Relaxed structures from a DFT study of Hf on W's site beside an adatom of H in free-standing monolayer 2H-WS2

They can include metastable forms and reference structures, such as a clean host or a free molecule. Learned potentials proposed many of the starting structures, and made any amorphous part.

A slab (HHfS72W35, charge +1), relaxed in HSE06:
109
Lattice="18.9535 0 0 -9.4768 16.4142 0 0 0 19" pbc="T T F"
S 3.177 1.833 7.329
S 6.328 1.825 7.328
S 9.472 1.825 7.328
S 12.622 1.827 7.335
S 15.784 1.832 7.346
S -0.007 1.954 7.301
S -1.593 4.617 7.323
S 1.595 4.597 7.329
S 4.744 4.567 7.328
S 7.898 4.56 7.326
S 11.05 4.559 7.328
S 14.202 4.568 7.327
S -3.163 7.309 7.325
S 0.001 7.313 7.324
S 3.161 7.306 7.324
S 6.317 7.29 7.328
S 9.473 7.29 7.328
S 12.633 7.293 7.325
S -4.729 10.021 7.325
S -1.575 10.033 7.324
S 1.576 10.031 7.327
S 4.727 10.016 7.33
S 7.894 10.017 7.335
S 11.057 10.015 7.327
S -6.274 12.725 7.323
S 6.272 12.716 7.325
S -3.142 12.758 7.325
S -0.001 12.763 7.327
S 3.142 12.757 7.335
S 9.479 12.753 7.346
S -7.787 15.431 7.301
S -4.697 15.497 7.328
S -1.568 15.498 7.324
S 1.561 15.499 7.33
S 4.672 15.488 7.325
S 7.807 15.45 7.408
W 3.212 0.005 8.887
W 9.47 0.001 8.89
Hf 0.09 0.051 8.875
W 4.748 2.741 8.887
W 7.899 2.739 8.887
W 11.045 2.737 8.89
W 14.204 2.749 8.892
W -1.593 2.821 8.887
W 1.61 2.777 8.887
W 0.001 5.5 8.887
W 3.17 5.495 8.887
W 6.322 5.471 8.887
W 9.474 5.469 8.887
W 12.628 5.475 8.887
W 15.777 5.493 8.887
W -1.58 8.217 8.886
W 1.581 8.214 8.888
W 4.736 8.2 8.89
W 7.893 8.196 8.89
W 11.056 8.198 8.887
W 14.213 8.206 8.886
W -3.15 10.937 8.886
W -0.001 10.942 8.888
W 3.149 10.932 8.892
W 6.299 10.914 8.897
W 9.483 10.926 8.892
W 12.646 10.917 8.887
W -7.829 13.623 8.887
W 7.83 13.565 8.899
W -4.713 13.665 8.887
W -1.573 13.676 8.888
W 1.566 13.675 8.892
W 4.715 13.665 8.898
W -3.132 16.411 8.887
W 3.125 16.412 8.897
W 6.187 16.413 8.899
S 3.177 1.834 10.444
S 6.327 1.825 10.446
S 15.784 1.846 10.439
S 1.595 4.597 10.444
S 4.744 4.566 10.446
S 7.898 4.56 10.448
S 11.05 4.561 10.447
S 14.202 4.574 10.449
S -3.163 7.309 10.448
S 0 7.313 10.449
S 9.475 7.288 10.448
S 12.634 7.294 10.448
S -4.728 10.02 10.448
S -1.577 10.032 10.45
S 11.062 10.012 10.45
S 9.491 12.746 10.44
S -3.143 12.757 10.449
S 7.805 15.449 10.378
S -4.697 15.496 10.445
S 9.47 1.826 10.45
S 12.619 1.834 10.451
S -0.006 1.951 10.471
S -1.592 4.618 10.451
S 3.159 7.304 10.452
S 6.317 7.287 10.45
S 1.573 10.029 10.452
S 4.721 10.009 10.455
S 7.897 10.011 10.451
S -6.273 12.726 10.452
S 6.264 12.71 10.474
S -0.005 12.761 10.452
S 3.136 12.753 10.453
S -7.789 15.433 10.471
S -1.571 15.497 10.453
S 1.553 15.498 10.455
S 4.663 15.484 10.473
H 7.575 15.314 11.699

A slab (HHfS72W35, net moment 1 μB), relaxed in HSE06:
109
Lattice="18.9535 0 0 -9.4768 16.4142 0 0 0 19" pbc="T T F"
S 3.152 1.82 7.346
S 6.323 1.825 7.325
S 9.476 1.824 7.328
S 12.625 1.824 7.336
S 15.775 1.835 7.339
S 0.008 1.942 7.3
S -1.595 4.593 7.328
S 1.589 4.62 7.315
S 4.742 4.563 7.325
S 7.897 4.559 7.329
S 11.051 4.559 7.33
S 14.205 4.565 7.332
S -3.163 7.306 7.323
S -0.003 7.314 7.323
S 3.162 7.31 7.325
S 6.318 7.294 7.328
S 9.474 7.291 7.33
S 12.632 7.293 7.329
S -4.731 10.021 7.323
S -1.577 10.032 7.324
S 1.578 10.034 7.325
S 4.731 10.024 7.329
S 7.892 10.021 7.336
S 11.057 10.019 7.332
S -6.297 12.736 7.328
S 6.294 12.735 7.332
S 9.477 12.743 7.339
S -3.144 12.754 7.323
S 0.002 12.763 7.325
S 3.15 12.761 7.332
S -7.79 15.45 7.299
S 7.803 15.448 7.345
S -4.681 15.48 7.315
S -1.565 15.497 7.325
S 1.57 15.499 7.329
S 4.699 15.497 7.332
Hf 0.017 0.009 8.861
W 9.477 -0.001 8.888
W 15.71 0.018 8.9
W 4.74 2.737 8.883
W 7.897 2.734 8.886
W 11.048 2.738 8.891
W 14.202 2.744 8.895
W 1.583 2.828 8.882
W 17.347 2.775 8.889
W -3.169 5.494 8.887
W -0.002 5.499 8.884
W 3.169 5.492 8.884
W 6.317 5.472 8.886
W 9.474 5.47 8.888
W 12.628 5.473 8.889
W -4.738 8.207 8.886
W -1.583 8.215 8.885
W 1.577 8.217 8.885
W 4.738 8.207 8.888
W 7.895 8.198 8.891
W 11.054 8.199 8.889
W -6.303 10.922 8.887
W -3.153 10.935 8.885
W 0 10.943 8.885
W 3.152 10.937 8.889
W 6.3 10.921 8.896
W 9.478 10.927 8.894
W 7.871 13.596 8.9
W 11.078 13.635 8.889
W -4.715 13.663 8.884
W -1.572 13.671 8.885
W 1.571 13.675 8.889
W 4.721 13.668 8.893
W -6.235 16.371 8.882
W -3.136 16.412 8.884
W 3.132 16.41 8.896
S 3.151 1.819 10.418
S 6.32 1.824 10.443
S 9.472 1.824 10.448
S -1.592 4.596 10.445
S 4.74 4.56 10.443
S 7.895 4.558 10.445
S 11.05 4.561 10.449
S 14.206 4.573 10.448
S -3.162 7.307 10.448
S -0.003 7.313 10.446
S 3.159 7.307 10.446
S 6.316 7.29 10.448
S 9.475 7.289 10.449
S 12.634 7.294 10.447
S -4.729 10.022 10.448
S -1.577 10.032 10.446
S 1.574 10.032 10.448
S 11.063 10.016 10.448
S -6.292 12.737 10.445
S -3.145 12.754 10.446
S -0.002 12.761 10.448
S 3.144 12.758 10.45
S -1.569 15.496 10.446
S 7.807 15.45 10.417
S 12.619 1.828 10.452
S 0.009 1.936 10.457
S 15.778 1.85 10.452
S 1.588 4.617 10.451
S 4.724 10.018 10.453
S 7.893 10.014 10.452
S 6.283 12.726 10.461
S 9.492 12.739 10.451
S -7.795 15.453 10.458
S -4.684 15.481 10.451
S 1.561 15.496 10.453
S 4.686 15.492 10.461
H 7.453 15.245 11.701

A slab (HHfS72W35, net moment 1 μB), relaxed in HSE06:
109
Lattice="18.9535 0 0 -9.4768 16.4142 0 0 0 19" pbc="T T F"
S 3.175 1.827 7.748
S 6.326 1.824 7.734
S 9.478 1.823 7.723
S 12.634 1.824 7.721
S 15.807 1.817 7.745
S -0.002 1.924 7.709
S -1.585 4.611 7.715
S 1.595 4.585 7.729
S 4.746 4.563 7.729
S 7.902 4.559 7.723
S 11.059 4.558 7.722
S 14.214 4.561 7.722
S -3.162 7.309 7.723
S 0.001 7.311 7.722
S 3.161 7.305 7.72
S 6.32 7.294 7.723
S 9.479 7.291 7.723
S 12.637 7.295 7.724
S -4.735 10.03 7.73
S -1.583 10.038 7.725
S 1.574 10.034 7.721
S 4.731 10.023 7.719
S 7.898 10.022 7.729
S 11.06 10.023 7.734
S 6.303 12.74 7.728
S -3.166 12.77 7.741
S -0.009 12.766 7.725
S 3.146 12.757 7.721
S 9.482 12.75 7.747
S -7.794 15.443 7.729
S -1.577 15.499 7.729
S 1.566 15.497 7.723
S 4.691 15.481 7.714
S 7.81 15.454 7.708
S -6.312 12.751 7.752
S -4.721 15.505 7.752
W 3.208 0.026 9.323
W 6.341 0.002 9.298
W 9.476 0 9.284
W 4.754 2.744 9.296
W 7.906 2.739 9.285
W 11.057 2.734 9.28
W 14.216 2.735 9.28
W -1.58 2.821 9.283
W 1.613 2.772 9.295
W -3.166 5.489 9.282
W 0.003 5.494 9.284
W 3.169 5.493 9.285
W 6.325 5.474 9.283
W 9.48 5.469 9.281
W 12.638 5.471 9.281
W -4.739 8.208 9.285
W -1.579 8.218 9.283
W 1.581 8.215 9.281
W 4.738 8.207 9.281
W 7.899 8.199 9.282
W 11.057 8.198 9.285
W -3.158 10.941 9.292
W -0.003 10.944 9.284
W 3.153 10.937 9.281
W 6.303 10.923 9.284
W 9.477 10.925 9.296
W 12.645 10.922 9.298
W 7.883 13.632 9.294
W 11.057 13.623 9.323
W -4.734 13.676 9.31
W -1.578 13.678 9.292
W 1.57 13.673 9.282
W 4.719 13.664 9.283
Hf -9.442 16.394 9.266
W 3.14 16.412 9.281
W 6.244 16.372 9.282
S 9.483 1.825 10.842
S 12.634 1.825 10.839
S 15.804 1.818 10.819
S 1.594 4.596 10.846
S 4.749 4.576 10.845
S 7.904 4.563 10.842
S 11.059 4.558 10.838
S 14.213 4.56 10.839
S -3.16 7.306 10.842
S 0.003 7.312 10.843
S 3.161 7.309 10.844
S 6.319 7.294 10.84
S 9.477 7.287 10.842
S 12.637 7.289 10.843
S -1.576 10.033 10.847
S 1.576 10.033 10.842
S 4.728 10.022 10.844
S 7.888 10.014 10.845
S 6.293 12.736 10.845
S 0 12.763 10.847
S 3.145 12.756 10.842
S 1.57 15.498 10.842
S 4.689 15.482 10.85
S 6.338 1.833 10.852
S 0 1.933 10.863
S 3.183 1.859 10.865
S -1.587 4.612 10.851
S -4.729 10.018 10.853
S 11.058 10.009 10.852
S -6.297 12.719 10.87
S 9.457 12.728 10.865
S -3.15 12.761 10.857
S 7.802 15.448 10.862
S -4.686 15.508 10.87
S -1.563 15.5 10.853
S -7.688 15.382 11.012
H -8.878 16.076 11.292

A slab (HHfS72W35, charge +2, net moment 1 μB), relaxed in HSE06:
109
Lattice="18.9535 0 0 -9.4768 16.4142 0 0 0 19" pbc="T T F"
S 3.166 1.822 7.326
S 6.327 1.827 7.312
S 9.475 1.825 7.311
S 12.621 1.826 7.322
S 15.78 1.829 7.332
S 0.003 1.956 7.295
S -1.597 4.618 7.305
S 1.594 4.62 7.302
S 4.746 4.567 7.311
S 7.898 4.558 7.312
S 11.049 4.558 7.313
S 14.201 4.567 7.313
S -3.166 7.309 7.309
S 0 7.318 7.31
S 3.163 7.31 7.31
S 6.317 7.292 7.311
S 9.473 7.289 7.313
S 12.632 7.291 7.308
S -4.729 10.019 7.309
S -1.575 10.032 7.308
S 1.576 10.034 7.311
S 4.729 10.018 7.317
S 7.893 10.015 7.321
S 11.055 10.013 7.313
S -6.275 12.721 7.304
S 6.274 12.717 7.315
S -3.141 12.754 7.311
S 0.002 12.763 7.311
S 3.144 12.757 7.324
S 9.479 12.752 7.332
S -7.777 15.435 7.291
S -4.676 15.484 7.302
S -1.564 15.497 7.31
S 1.562 15.499 7.318
S 4.672 15.488 7.317
S 7.795 15.442 7.394
Hf 0.068 0.028 8.851
W 6.345 -0.001 8.872
W 9.472 0.004 8.877
W 12.601 -0.001 8.887
W 15.661 0 8.893
W 4.743 2.739 8.871
W 7.902 2.735 8.873
W 11.044 2.737 8.877
W 14.202 2.747 8.879
W -1.598 2.823 8.872
W 1.599 2.827 8.869
W 0 5.5 8.871
W 3.173 5.493 8.872
W 6.32 5.473 8.873
W 9.473 5.469 8.873
W 12.627 5.476 8.873
W 15.776 5.494 8.872
W -1.582 8.218 8.872
W 1.58 8.218 8.874
W 4.739 8.202 8.876
W 7.892 8.193 8.876
W 11.058 8.195 8.873
W 14.21 8.205 8.871
W -3.15 10.933 8.872
W -0.001 10.942 8.874
W 3.149 10.931 8.88
W 6.302 10.914 8.886
W 9.48 10.926 8.879
W 12.646 10.916 8.872
W -7.83 13.615 8.873
W 7.833 13.561 8.893
W -4.716 13.663 8.872
W -1.569 13.673 8.874
W 1.566 13.674 8.88
W 4.717 13.665 8.888
W -6.225 16.385 8.87
S 3.165 1.822 10.414
S 6.325 1.827 10.432
S 9.471 1.827 10.44
S 12.616 1.835 10.44
S 15.781 1.849 10.43
S 0.003 1.95 10.44
S -1.595 4.618 10.437
S 1.594 4.618 10.439
S 4.745 4.565 10.433
S 7.897 4.558 10.434
S 11.048 4.562 10.435
S 14.201 4.575 10.436
S -3.165 7.31 10.434
S -0.002 7.316 10.434
S 3.16 7.306 10.437
S 6.316 7.287 10.439
S 9.476 7.287 10.435
S 12.633 7.292 10.436
S -4.728 10.018 10.434
S -1.577 10.031 10.437
S 1.571 10.03 10.44
S 4.723 10.01 10.444
S 7.898 10.007 10.44
S 11.061 10.009 10.435
S -6.274 12.722 10.44
S 9.497 12.742 10.431
S -3.143 12.754 10.433
S -0.004 12.76 10.441
S 3.136 12.752 10.442
S -7.783 15.438 10.446
S 7.797 15.441 10.38
S -4.678 15.484 10.44
S -1.568 15.496 10.438
S 1.552 15.498 10.444
S 6.264 12.706 10.466
S 4.659 15.485 10.465
H 7.595 15.328 11.709

A slab (HHfS72W35, charge -1), relaxed in r2SCAN+rVV10:
109
Lattice="19.0199 0 0 -9.5099 16.4717 0 0 0 19" pbc="T T F"
S 6.343 1.829 7.342
S 9.508 1.829 7.342
S 12.674 1.83 7.347
S 0 1.927 7.307
S -1.594 4.603 7.344
S 1.593 4.603 7.339
S 4.756 4.578 7.342
S 7.924 4.574 7.342
S 11.092 4.575 7.344
S 14.26 4.579 7.347
S -3.172 7.328 7.34
S -0.001 7.331 7.339
S 3.17 7.328 7.338
S 6.339 7.318 7.342
S 9.509 7.318 7.344
S 12.679 7.319 7.344
S -4.748 10.059 7.34
S -1.583 10.066 7.338
S 1.582 10.066 7.337
S 4.747 10.057 7.339
S 7.922 10.059 7.347
S 11.096 10.059 7.347
S -6.32 12.789 7.345
S -3.161 12.804 7.339
S -0.001 12.807 7.337
S 3.159 12.804 7.339
S 6.318 12.783 7.335
S -7.84 15.506 7.307
S -4.726 15.548 7.339
S -1.578 15.551 7.338
S 1.575 15.553 7.339
S 4.721 15.55 7.335
S 3.173 1.831 7.35
S 15.843 1.842 7.354
S 9.517 12.798 7.354
S 7.856 15.516 7.354
Hf 0.054 0.03 8.902
W 15.773 0.008 8.908
W 4.759 2.747 8.904
W 7.925 2.744 8.904
W 11.089 2.745 8.907
W 14.257 2.75 8.911
W -1.603 2.784 8.911
W 1.601 2.787 8.906
W -3.175 5.508 8.907
W 0.001 5.51 8.905
W 3.174 5.507 8.904
W 6.34 5.49 8.904
W 9.508 5.488 8.906
W 12.676 5.492 8.907
W -4.753 8.236 8.906
W -1.585 8.242 8.904
W 1.584 8.242 8.903
W 4.752 8.234 8.904
W 7.923 8.23 8.907
W 11.094 8.23 8.907
W -6.326 10.966 8.907
W -3.164 10.977 8.904
W 0 10.98 8.902
W 3.163 10.975 8.903
W 6.323 10.964 8.908
W 9.511 10.971 8.911
W -7.899 13.69 8.911
W -4.737 13.717 8.906
W -1.579 13.721 8.903
W 1.577 13.722 8.903
W 4.738 13.716 8.902
W 7.895 13.655 8.908
W -6.295 16.463 8.906
W -3.153 16.465 8.904
W -0.003 16.468 8.904
W 3.148 16.464 8.908
S 7.854 15.515 10.42
S 3.176 1.833 10.461
S 6.344 1.828 10.466
S 9.506 1.828 10.468
S 12.668 1.83 10.47
S 15.842 1.848 10.47
S 0.004 1.934 10.506
S -1.592 4.608 10.471
S 1.595 4.606 10.47
S 4.756 4.578 10.466
S 7.923 4.573 10.467
S 11.091 4.575 10.469
S 14.259 4.583 10.47
S -3.17 7.331 10.471
S 0 7.333 10.469
S 3.169 7.329 10.469
S 6.337 7.317 10.468
S 9.508 7.316 10.469
S 12.68 7.32 10.469
S -4.745 10.06 10.471
S -1.581 10.067 10.468
S 1.581 10.066 10.467
S 4.742 10.055 10.47
S 7.92 10.055 10.471
S 11.1 10.056 10.47
S -6.315 12.787 10.472
S -3.158 12.804 10.469
S -0.001 12.806 10.467
S 3.157 12.803 10.466
S 6.308 12.779 10.476
S 9.522 12.794 10.47
S -7.833 15.507 10.506
S -4.723 15.548 10.471
S 1.57 15.549 10.469
S 4.711 15.544 10.476
S -1.578 15.55 10.468
H 7.454 15.284 11.693

A slab (HHfS72W35, charge -1), relaxed in r2SCAN+rVV10:
109
Lattice="19.0199 0 0 -9.5099 16.4717 0 0 0 19" pbc="T T F"
S -0.005 1.919 7.73
S -7.85 15.506 7.73
S 3.17 1.829 7.77
S 6.341 1.828 7.761
S 9.509 1.828 7.762
S 12.676 1.829 7.77
S 15.844 1.831 7.787
S -1.596 4.598 7.767
S 1.591 4.599 7.761
S 4.754 4.577 7.761
S 7.923 4.574 7.761
S 11.093 4.574 7.763
S 14.261 4.576 7.768
S -3.17 7.328 7.761
S 0 7.33 7.761
S 3.17 7.329 7.76
S 6.338 7.32 7.763
S 9.508 7.318 7.763
S 12.679 7.32 7.763
S -4.748 10.061 7.761
S -1.581 10.068 7.76
S 1.586 10.07 7.763
S 4.75 10.063 7.766
S 7.923 10.061 7.77
S 11.094 10.061 7.768
S -6.325 12.789 7.767
S -3.161 12.806 7.761
S 0.005 12.809 7.762
S 3.173 12.812 7.774
S 6.333 12.796 7.78
S 9.508 12.804 7.786
S -4.731 15.549 7.761
S 7.839 15.506 7.765
S -1.577 15.551 7.76
S 1.581 15.553 7.766
S 4.738 15.556 7.78
Hf 0.006 0.003 9.307
W 4.757 2.745 9.324
W 7.924 2.744 9.323
W 11.089 2.746 9.327
W -1.606 2.78 9.335
W 1.598 2.779 9.326
W 14.255 2.75 9.337
W -3.176 5.508 9.328
W 0 5.507 9.326
W 3.173 5.505 9.324
W 6.339 5.489 9.323
W 9.507 5.488 9.324
W 12.676 5.492 9.326
W -4.753 8.236 9.325
W -1.584 8.242 9.325
W 1.585 8.242 9.325
W 4.752 8.235 9.326
W 7.923 8.229 9.327
W 11.095 8.23 9.326
W -6.327 10.966 9.328
W -3.163 10.977 9.325
W 0.002 10.981 9.326
W 3.167 10.978 9.331
W 6.33 10.964 9.336
W 9.51 10.969 9.337
W -7.905 13.689 9.335
W -4.74 13.717 9.326
W -1.578 13.722 9.325
W 1.582 13.724 9.331
W 4.748 13.722 9.344
W -6.304 16.465 9.326
W -3.155 16.465 9.324
W -0.002 16.469 9.326
W 3.151 16.47 9.336
W 15.806 0.01 9.355
W 7.913 13.682 9.355
S 3.175 1.832 10.882
S 6.342 1.829 10.885
S 9.505 1.829 10.888
S 12.666 1.834 10.896
S -0.002 1.93 10.923
S 15.835 1.855 10.904
S -1.594 4.607 10.893
S 1.593 4.601 10.89
S 4.755 4.577 10.885
S 7.923 4.573 10.886
S 11.09 4.576 10.888
S 14.258 4.586 10.892
S -3.17 7.331 10.891
S 0 7.331 10.889
S 3.169 7.327 10.89
S 6.338 7.315 10.888
S 9.509 7.315 10.888
S 12.68 7.32 10.888
S -4.745 10.059 10.891
S -1.581 10.067 10.889
S 1.582 10.066 10.891
S 4.745 10.054 10.896
S 7.922 10.05 10.896
S 11.102 10.053 10.891
S -6.316 12.786 10.893
S -3.16 12.805 10.889
S 0 12.807 10.891
S 3.161 12.805 10.898
S 6.318 12.772 10.91
S 9.525 12.785 10.904
S -7.838 15.503 10.923
S -4.728 15.549 10.889
S -1.58 15.551 10.889
S 1.57 15.553 10.895
S 4.71 15.556 10.91
S 7.749 15.454 11.029
H 8.977 16.163 11.27

A slab (HHfS72W35, charge -1), relaxed in HSE06:
109
Lattice="18.9535 0 0 -9.4768 16.4142 0 0 0 19" pbc="T T F"
S 6.322 1.823 7.348
S 9.475 1.824 7.348
S -0.001 1.928 7.31
S 1.587 4.588 7.345
S 4.74 4.562 7.348
S 7.897 4.559 7.348
S 11.053 4.56 7.35
S -3.161 7.304 7.346
S -0.001 7.306 7.345
S 3.158 7.303 7.344
S 6.317 7.293 7.348
S -4.732 10.025 7.346
S -1.578 10.032 7.344
S 1.576 10.031 7.343
S 4.73 10.023 7.345
S 6.297 12.739 7.342
S -3.15 12.76 7.345
S -0.001 12.763 7.343
S 3.149 12.761 7.345
S -7.805 15.449 7.309
S -4.708 15.494 7.345
S -1.572 15.497 7.344
S 1.569 15.499 7.345
S 4.704 15.497 7.342
S 3.164 1.826 7.357
S 12.629 1.824 7.353
S 15.786 1.837 7.361
S -1.589 4.588 7.35
S 14.209 4.565 7.353
S 9.475 7.293 7.35
S 12.634 7.295 7.35
S 7.894 10.025 7.353
S 11.058 10.023 7.353
S -6.297 12.744 7.351
S 9.485 12.752 7.361
S 7.823 15.459 7.359
Hf 0.056 0.03 8.901
W 15.716 0.01 8.911
W 4.744 2.738 8.906
W 7.898 2.736 8.905
W 11.05 2.737 8.908
W 14.206 2.743 8.912
W -1.6 2.777 8.912
W 1.597 2.779 8.907
W -3.165 5.491 8.908
W 0.001 5.491 8.907
W 3.163 5.489 8.905
W 6.318 5.471 8.906
W 9.475 5.47 8.907
W 12.631 5.474 8.908
W -4.737 8.208 8.907
W -1.579 8.214 8.905
W 1.578 8.214 8.904
W 4.735 8.206 8.905
W 7.895 8.201 8.908
W 11.055 8.202 8.909
W -6.304 10.928 8.909
W -3.152 10.939 8.905
W 0 10.942 8.903
W 3.152 10.937 8.904
W 6.301 10.926 8.909
W 9.478 10.931 8.913
W -7.871 13.64 8.913
W 7.867 13.605 8.911
W -4.72 13.669 8.907
W -1.573 13.674 8.904
W 1.571 13.675 8.904
W 4.722 13.669 8.904
W -6.27 16.407 8.907
W -3.141 16.409 8.905
W -0.003 16.412 8.905
W 3.136 16.408 8.909
S 7.824 15.459 10.419
S 3.166 1.827 10.456
S 6.322 1.823 10.463
S 9.473 1.823 10.464
S 12.623 1.824 10.467
S 15.785 1.845 10.466
S 0.004 1.933 10.504
S -1.587 4.593 10.468
S 1.589 4.591 10.467
S 4.74 4.563 10.462
S 7.896 4.558 10.464
S 11.052 4.56 10.465
S 14.209 4.57 10.466
S -3.159 7.307 10.467
S 0 7.308 10.465
S 3.157 7.304 10.465
S 6.315 7.292 10.464
S 9.475 7.291 10.466
S 12.635 7.295 10.466
S -4.728 10.025 10.467
S -1.576 10.033 10.464
S 1.575 10.032 10.464
S 4.724 10.02 10.466
S 7.891 10.02 10.467
S 11.062 10.021 10.467
S -6.292 12.743 10.468
S 6.285 12.733 10.473
S 9.491 12.748 10.466
S -3.147 12.76 10.465
S -0.001 12.762 10.464
S 3.146 12.759 10.462
S -7.799 15.451 10.505
S -4.705 15.495 10.467
S -1.572 15.496 10.465
S 1.563 15.495 10.466
S 4.693 15.49 10.473
H 7.439 15.233 11.691

A slab (HHfS72W35, charge -1), relaxed in HSE06:
109
Lattice="18.9535 0 0 -9.4768 16.4142 0 0 0 19" pbc="T T F"
S -0.005 1.92 7.728
S -7.817 15.449 7.728
S 3.16 1.824 7.772
S 6.321 1.822 7.763
S 9.476 1.822 7.764
S 12.631 1.824 7.772
S 15.787 1.826 7.789
S -1.59 4.584 7.769
S 1.586 4.584 7.762
S 4.739 4.562 7.763
S 7.896 4.559 7.762
S 11.054 4.559 7.764
S 14.211 4.562 7.77
S -3.159 7.304 7.763
S 0.001 7.305 7.763
S 3.159 7.305 7.762
S 6.317 7.295 7.764
S 9.476 7.293 7.764
S 12.636 7.295 7.764
S -4.731 10.026 7.763
S -1.574 10.034 7.763
S 1.582 10.036 7.765
S 4.734 10.029 7.768
S 7.895 10.027 7.772
S 11.057 10.026 7.77
S -6.302 12.745 7.769
S -3.149 12.762 7.763
S 0.006 12.766 7.765
S 3.163 12.769 7.777
S 6.311 12.752 7.782
S 9.476 12.759 7.789
S 7.806 15.45 7.764
S -4.714 15.495 7.762
S -1.571 15.498 7.762
S 1.576 15.499 7.768
S 4.723 15.503 7.782
Hf 0.007 0.004 9.3
W 12.616 -0.001 9.334
W 4.742 2.737 9.321
W 7.897 2.735 9.32
W 11.051 2.737 9.324
W 14.204 2.743 9.334
W 1.595 2.771 9.323
W 17.35 2.773 9.332
W -3.165 5.49 9.326
W 0 5.489 9.324
W 3.162 5.487 9.321
W 6.318 5.471 9.32
W 9.475 5.47 9.321
W 12.631 5.474 9.323
W -4.736 8.208 9.323
W -1.578 8.215 9.322
W 1.58 8.214 9.323
W 4.736 8.207 9.324
W 7.896 8.201 9.324
W 11.056 8.202 9.323
W -6.304 10.928 9.326
W -3.152 10.94 9.322
W 0.002 10.944 9.324
W 3.157 10.941 9.329
W 6.308 10.926 9.334
W 9.477 10.93 9.334
W 11.077 13.639 9.332
W -4.723 13.67 9.324
W -1.572 13.675 9.323
W 1.577 13.677 9.329
W 4.733 13.675 9.342
W -6.279 16.409 9.323
W -3.143 16.409 9.321
W -0.001 16.412 9.323
W 15.748 0.014 9.353
W 7.886 13.631 9.353
S 3.165 1.827 10.873
S 6.321 1.823 10.877
S 9.472 1.824 10.88
S 12.621 1.829 10.888
S -0.002 1.927 10.916
S 15.779 1.852 10.896
S -1.588 4.592 10.886
S 1.588 4.586 10.882
S 4.74 4.562 10.877
S 7.896 4.558 10.878
S 11.052 4.561 10.88
S 14.208 4.572 10.884
S -3.159 7.307 10.884
S 0.001 7.307 10.882
S 3.159 7.302 10.882
S 6.316 7.29 10.88
S 9.476 7.29 10.88
S 12.636 7.295 10.881
S -4.728 10.025 10.884
S -1.575 10.033 10.882
S 1.577 10.032 10.885
S 4.729 10.02 10.888
S 7.895 10.015 10.888
S 11.064 10.018 10.884
S -6.294 12.742 10.886
S 6.296 12.726 10.904
S 9.494 12.739 10.896
S -3.148 12.761 10.882
S 0 12.764 10.885
S 3.151 12.762 10.892
S -7.808 15.449 10.916
S -4.711 15.496 10.882
S -1.574 15.498 10.882
S 1.565 15.499 10.888
S 4.693 15.504 10.904
S 7.714 15.396 11.025
H 8.931 16.099 11.272

A slab (HHfS72W35, charge -2, net moment 1 μB), relaxed in r2SCAN+rVV10:
109
Lattice="19.0199 0 0 -9.5099 16.4717 0 0 0 19" pbc="T T F"
S 12.67 1.831 7.348
S 15.843 1.86 7.335
S 1.566 15.545 7.349
S 4.705 15.532 7.322
S 3.165 1.826 7.391
S 6.335 1.827 7.37
S 9.501 1.828 7.356
S 0.003 1.894 7.359
S -1.586 4.598 7.365
S 1.59 4.595 7.374
S 4.751 4.575 7.374
S 7.919 4.575 7.365
S 11.09 4.579 7.355
S 14.262 4.59 7.352
S -3.167 7.331 7.36
S 0.002 7.331 7.368
S 3.169 7.329 7.372
S 6.336 7.322 7.372
S 9.506 7.323 7.367
S 12.68 7.325 7.361
S -4.748 10.064 7.366
S -1.581 10.067 7.365
S 1.585 10.067 7.369
S 4.753 10.066 7.377
S 7.921 10.066 7.381
S 11.096 10.065 7.374
S -6.329 12.796 7.38
S -3.165 12.805 7.368
S -0.001 12.804 7.362
S 3.17 12.802 7.371
S 6.343 12.798 7.394
S 9.504 12.813 7.409
S -7.865 15.515 7.374
S -4.738 15.547 7.374
S -1.585 15.548 7.361
S 7.866 15.505 7.394
W 15.764 0.023 8.853
W 4.755 2.745 8.937
W 7.924 2.743 8.924
W 11.089 2.745 8.912
W 1.595 2.782 8.947
W 14.259 2.755 8.906
W 17.415 2.776 8.93
W -3.174 5.507 8.922
W -0.001 5.509 8.934
W 3.17 5.506 8.936
W 6.338 5.49 8.931
W 9.508 5.489 8.923
W 12.677 5.492 8.918
W -4.751 8.236 8.926
W -1.584 8.242 8.929
W 1.583 8.243 8.934
W 4.751 8.237 8.937
W 7.922 8.231 8.935
W 11.097 8.231 8.928
W -6.325 10.968 8.937
W -3.162 10.977 8.93
W 0.001 10.98 8.93
W 3.163 10.978 8.937
W 6.329 10.971 8.949
W 9.513 10.967 8.944
W -4.738 13.715 8.939
W -1.579 13.72 8.927
W 1.578 13.723 8.923
W 4.748 13.726 8.932
W -6.299 16.461 8.949
W -3.156 16.463 8.931
W -0.003 16.467 8.919
W 3.146 16.461 8.904
Hf 0 -0.001 8.992
W -7.898 13.689 8.96
W 7.913 13.687 8.992
S 3.174 1.834 10.499
S 6.347 1.827 10.492
S 9.512 1.828 10.48
S 12.675 1.828 10.465
S 15.838 1.818 10.46
S -1.599 4.599 10.491
S 1.589 4.607 10.504
S 4.756 4.578 10.496
S 7.927 4.572 10.487
S 11.095 4.571 10.479
S 14.261 4.575 10.479
S -3.171 7.326 10.49
S -0.003 7.332 10.497
S 3.168 7.329 10.5
S 6.338 7.316 10.496
S 9.512 7.313 10.49
S 12.683 7.315 10.486
S 11.106 10.049 10.498
S -4.743 10.056 10.495
S -1.581 10.066 10.494
S 1.579 10.069 10.499
S 4.742 10.059 10.505
S 7.923 10.052 10.505
S -6.309 12.782 10.511
S -3.155 12.802 10.496
S 0.002 12.809 10.491
S 3.161 12.815 10.492
S 6.304 12.784 10.523
S 9.528 12.772 10.517
S -4.719 15.546 10.505
S -1.573 15.551 10.49
S 1.579 15.555 10.482
S 4.738 15.571 10.469
S -0.006 1.936 10.552
S -7.826 15.506 10.56
S 7.951 15.437 10.738
H 8.825 14.88 11.678
